Relaxed structures: Au(111) on CaO(001) (rock salt structure)

The metal film is strained to fit the substrate, and the learned potential PET-MAD placed it. DFT then relaxed the substrate's upper half and the film's two nearest planes, with the rest of the film rigid.

The strained film alone (44 Au atoms), relaxed in r2SCAN+rVV10:
44
Lattice="3.3798 3.3798 0 -13.5192 10.1394 0 0 0 28.4854" pbc="T T F"
Au -2.166 2.004 15.487
Au 0.606 2.614 15.509
Au -4.316 4.157 15.504
Au -1.548 4.767 15.484
Au -6.46 6.302 15.518
Au -3.701 6.924 15.521
Au -8.618 8.457 15.483
Au -5.85 9.068 15.498
Au -10.77 10.612 15.512
Au -8.003 11.221 15.49
Au -10.15 13.373 15.522
Au -0.967 3.217 17.879
Au 1.801 3.832 17.884
Au -5.874 4.744 17.896
Au -3.098 5.353 17.878
Au -0.34 5.969 17.887
Au -8.035 6.908 17.875
Au -5.263 7.513 17.894
Au -10.167 9.038 17.875
Au -7.415 9.663 17.89
Au -12.328 11.198 17.897
Au -9.557 11.809 17.889
Au -0.395 1.626 20.227
Au -2.546 3.777 20.227
Au 0.22 4.391 20.227
Au -4.696 5.928 20.227
Au -1.931 6.542 20.227
Au -9.612 7.464 20.227
Au -6.847 8.078 20.227
Au -4.082 8.693 20.227
Au -11.763 9.615 20.227
Au -8.998 10.229 20.227
Au -11.149 12.38 20.227
Au -2.033 2.138 22.595
Au 0.732 2.753 22.595
Au -4.184 4.289 22.595
Au -1.419 4.903 22.595
Au -6.335 6.44 22.595
Au -3.57 7.054 22.595
Au -8.486 8.59 22.595
Au -5.72 9.205 22.595
Au -13.402 10.127 22.595
Au -10.637 10.741 22.595
Au -7.871 11.356 22.595

The substrate's slab alone (28 Ca and 28 O atoms), relaxed in r2SCAN+rVV10:
56
Lattice="3.3798 3.3798 0 -13.5192 10.1394 0 0 0 28.4854" pbc="T T F"
Ca -1.69 1.689 5.5
Ca 1.69 1.689 5.5
O -3.38 3.379 5.522
O 0 3.379 5.522
O 3.38 3.379 5.522
Ca -5.07 5.069 5.5
Ca -1.69 5.069 5.5
O -6.76 6.759 5.522
O -3.38 6.759 5.522
Ca -8.449 8.449 5.5
Ca -5.07 8.449 5.5
O -10.139 10.139 5.522
O -6.76 10.139 5.522
Ca -8.45 11.829 5.5
Ca 0 0 7.859
O -1.69 1.69 7.859
O 1.69 1.69 7.859
Ca -3.38 3.38 7.859
Ca 0 3.38 7.859
O -5.07 5.07 7.859
O -1.69 5.07 7.859
Ca -6.76 6.76 7.859
Ca -3.38 6.76 7.859
O -8.449 8.45 7.859
O -5.07 8.45 7.859
Ca -10.139 10.139 7.859
Ca -6.76 10.139 7.859
O -8.45 11.829 7.859
O 0 0 10.268
Ca -1.69 1.69 10.257
Ca 1.69 1.69 10.257
O -3.38 3.38 10.268
O 0 3.38 10.268
Ca -5.07 5.07 10.257
Ca -1.69 5.07 10.257
O -6.76 6.759 10.268
O -3.38 6.759 10.268
Ca -8.45 8.449 10.257
Ca -5.07 8.449 10.257
O -10.139 10.139 10.268
O -6.76 10.139 10.268
Ca -8.449 11.829 10.257
Ca 0 0 12.62
O -1.69 1.69 12.596
O 1.69 1.69 12.596
Ca -3.38 3.38 12.62
Ca 0 3.38 12.62
O -5.07 5.069 12.596
O -1.69 5.069 12.596
Ca -6.76 6.759 12.62
Ca -3.38 6.759 12.62
O -8.449 8.449 12.596
O -5.07 8.449 12.596
Ca -10.139 10.139 12.62
Ca -6.76 10.139 12.62
O -8.449 11.829 12.596

The strained film alone (44 Au atoms), relaxed in r2SCAN+rVV10:
44
Lattice="3.3798 3.3798 0 -13.5192 10.1394 0 0 0 28.4854" pbc="T T F"
Au -2.236 1.912 14.898
Au 0.53 2.527 14.898
Au -4.386 4.063 14.898
Au -1.621 4.677 14.898
Au -6.537 6.214 14.898
Au -3.772 6.828 14.898
Au -8.688 8.364 14.898
Au -5.923 8.979 14.898
Au -10.839 10.515 14.898
Au -8.073 11.13 14.898
Au -10.224 13.28 14.898
Au -1.061 3.088 17.294
Au 1.704 3.702 17.294
Au -5.977 4.624 17.294
Au -3.212 5.239 17.294
Au -0.446 5.853 17.294
Au -8.128 6.775 17.294
Au -5.362 7.389 17.294
Au -10.278 8.926 17.294
Au -7.513 9.54 17.294
Au -12.429 11.076 17.294
Au -9.664 11.691 17.294
Au -0.523 1.482 19.636
Au -2.674 3.633 19.636
Au 0.091 4.247 19.636
Au -4.825 5.783 19.636
Au -2.059 6.398 19.636
Au -9.741 7.32 19.636
Au -6.975 7.934 19.636
Au -4.21 8.549 19.636
Au -11.891 9.47 19.636
Au -9.126 10.085 19.636
Au -11.277 12.236 19.636
Au -2.162 1.994 22.003
Au 0.603 2.608 22.003
Au -4.313 4.145 22.003
Au -1.547 4.759 22.003
Au -6.463 6.296 22.003
Au -3.698 6.91 22.003
Au -8.614 8.446 22.003
Au -5.849 9.061 22.003
Au -10.765 10.597 22.003
Au -8 11.212 22.003
Au -10.15 13.362 22.003
